Relaxed structures: Si0.03125Ge0.96875/Si on Si0.5Ge0.5(001)

Each layer is strained to the substrate's lattice, and an alloy is one quasirandom cell.

A superlattice of the two layers (Ge46Si50), relaxed in r2SCAN:
96
Lattice="7.8362 0 0 0 7.8362 0 0 0 33.1942" pbc="T T T"
Si 0 0 0.691
Ge 3.918 0 0.69
Ge 0 3.918 0.691
Ge 3.918 3.918 0.689
Ge 1.931 0 2.102
Ge 5.905 0 2.102
Ge 1.959 3.918 2.128
Ge 5.877 3.918 2.128
Ge 1.955 1.953 3.552
Ge 5.881 1.953 3.552
Ge 1.955 5.883 3.552
Ge 5.881 5.883 3.552
Ge 0 1.959 4.99
Ge 3.918 1.955 4.985
Ge 0 5.878 4.99
Ge 3.918 5.881 4.985
Ge 0 0 6.424
Ge 3.918 0 6.424
Ge 0 3.918 6.423
Ge 3.918 3.918 6.424
Ge 1.959 0 7.858
Ge 5.877 0 7.858
Ge 1.954 3.918 7.863
Ge 5.882 3.918 7.863
Ge 1.954 1.955 9.296
Ge 5.882 1.955 9.296
Ge 1.954 5.881 9.296
Ge 5.882 5.881 9.296
Ge 0 1.931 10.746
Ge 3.918 1.959 10.721
Ge 0 5.905 10.746
Ge 3.918 5.877 10.721
Si 0 0 12.154
Ge 3.918 0 12.154
Ge 0 3.918 12.154
Ge 3.918 3.918 12.154
Ge 1.931 0 13.562
Ge 5.905 0 13.562
Ge 1.958 3.918 13.587
Ge 5.878 3.918 13.587
Ge 1.954 1.953 15.012
Ge 5.882 1.953 15.012
Ge 1.954 5.883 15.012
Ge 5.882 5.883 15.012
Ge 3.918 1.952 16.447
Ge 3.918 5.884 16.447
Ge 0 1.958 16.457
Ge 0 5.878 16.457
Si 0 0 17.836
Si 3.918 0 17.834
Si 0 3.918 17.834
Si 3.918 3.918 17.822
Si 1.96 0 19.163
Si 5.877 0 19.163
Si 1.962 3.918 19.158
Si 5.875 3.918 19.158
Si 1.96 1.96 20.497
Si 5.876 1.96 20.497
Si 1.96 5.876 20.497
Si 5.876 5.876 20.497
Si 0 1.96 21.832
Si 3.918 1.959 21.833
Si 0 5.876 21.832
Si 3.918 5.877 21.833
Si 0 0 23.168
Si 3.918 0 23.169
Si 0 3.918 23.169
Si 3.918 3.918 23.169
Si 1.959 0 24.505
Si 5.877 0 24.505
Si 1.959 3.918 24.505
Si 5.877 3.918 24.505
Si 1.959 1.959 25.841
Si 5.877 1.959 25.841
Si 1.959 5.877 25.841
Si 5.877 5.877 25.841
Si 0 1.96 27.176
Si 3.918 1.961 27.179
Si 0 5.877 27.176
Si 3.918 5.876 27.179
Si 0 0 28.511
Si 3.918 0 28.512
Si 0 3.918 28.513
Si 3.918 3.918 28.519
Si 1.958 0 29.847
Si 5.878 0 29.847
Si 1.955 3.918 29.854
Si 5.881 3.918 29.854
Si 1.955 1.955 31.187
Si 5.882 1.955 31.187
Si 1.955 5.881 31.187
Si 5.882 5.881 31.187
Si 0 1.935 32.528
Si 3.918 1.958 32.506
Si 0 5.901 32.528
Si 3.918 5.878 32.506
